Relaxed surfaces of Na3ErCl6 (P21/c)

Miller indices refer to the conventional cell with roughly a = 6.9 Å, b = 7.3 Å, c = 12.2 Å, beta = 123.5°. A slab's termination, or an adsorbate's site, needn't be the most stable one. Unless it was free, the lattice is the bulk crystal's, which may come from another functional.

A (001) slab (12 Cl, 2 Er and 6 Na atoms), relaxed in r2SCAN+rVV10 with the first 8 atoms held:
20
Lattice="6.6767 0 0 0 7.2035 0 0 0 25.1053" pbc="T T F"
Cl 5.675 4.894 10.736
Cl 4.671 1.392 10.841
Na 0.021 2.965 12.476
Cl 2.611 4.039 12.463
Cl 1.228 0.437 12.642
Na 3.818 6.567 12.629
Cl 5.844 4.994 14.264
Cl 4.841 1.292 14.37
Cl 4.511 3.313 7.643
Na 0.195 4.264 8.213
Cl 2.279 5.72 9.176
Cl 1.383 2.233 9.367
Er 3.508 3.551 9.975
Na 0.269 0.005 10.228
Na 3.569 3.607 14.877
Er 0.331 7.152 15.13
Cl 2.455 5.835 15.738
Cl 1.56 2.119 15.929
Na 3.643 0.663 16.892
Cl 6.004 6.914 17.462

A (001) slab (12 Cl, 2 Er and 6 Na atoms), relaxed in r2SCAN+rVV10 with the first 12 atoms held:
20
Lattice="6.6767 0 0 0 7.2035 0 0 0 25.1053" pbc="T T F"
Cl 4.511 3.313 6.393
Na 0.195 4.264 6.963
Cl 2.279 5.72 7.926
Cl 1.383 2.233 8.117
Er 3.508 3.551 8.725
Na 0.269 0.005 8.978
Cl 5.675 4.894 9.486
Cl 4.671 1.392 9.591
Na 0.021 2.965 11.226
Cl 2.611 4.039 11.213
Cl 1.228 0.437 11.392
Na 3.818 6.567 11.379
Cl 5.839 5 12.973
Cl 4.963 1.321 13.191
Na 3.589 3.564 13.615
Er 0.394 7.11 13.893
Cl 2.539 5.813 14.451
Cl 1.632 2.061 14.73
Na 3.728 0.613 15.664
Cl 6.076 6.81 16.22

A (001) slab with CO added as an adsorbate (1 C, 12 Cl, 2 Er, 6 Na and 1 O atoms), relaxed in r2SCAN+rVV10 with the first 12 atoms held:
22
Lattice="6.6767 0 0 0 7.2035 0 0 0 25.1053" pbc="T T F"
Cl 4.511 3.313 6.393
Na 0.195 4.264 6.963
Cl 2.279 5.72 7.926
Cl 1.383 2.233 8.117
Er 3.508 3.551 8.725
Na 0.269 0.005 8.978
Cl 5.675 4.894 9.486
Cl 4.671 1.392 9.591
Na 0.021 2.965 11.226
Cl 2.611 4.039 11.213
Cl 1.228 0.437 11.392
Na 3.818 6.567 11.379
Cl 5.832 5.001 13.008
Cl 4.931 1.329 13.113
Na 3.582 3.607 13.661
Er 0.363 7.142 13.876
Cl 2.514 5.879 14.509
Cl 1.542 2.143 14.643
Na 3.693 0.796 15.586
C 5.137 3.158 16.232
Cl 6.015 6.951 16.209
O 5.9 3.605 16.924

A (001) slab with CO added as an adsorbate (1 C, 12 Cl, 2 Er, 6 Na and 1 O atoms), relaxed in r2SCAN+rVV10 with the first 12 atoms held:
22
Lattice="6.6767 0 0 0 7.2035 0 0 0 25.1053" pbc="T T F"
Cl 4.511 3.313 6.393
Na 0.195 4.264 6.963
Cl 2.279 5.72 7.926
Cl 1.383 2.233 8.117
Er 3.508 3.551 8.725
Na 0.269 0.005 8.978
Cl 5.675 4.894 9.486
Cl 4.671 1.392 9.591
Na 0.021 2.965 11.226
Cl 2.611 4.039 11.213
Cl 1.228 0.437 11.392
Na 3.818 6.567 11.379
Cl 5.839 5.001 12.974
Cl 4.961 1.317 13.2
Na 3.589 3.562 13.614
Er 0.399 7.11 13.89
Cl 2.547 5.819 14.442
Cl 1.621 2.07 14.717
Na 3.724 0.624 15.691
Cl 6.095 6.803 16.23
C 2.474 7.099 17.907
O 1.972 6.652 18.807
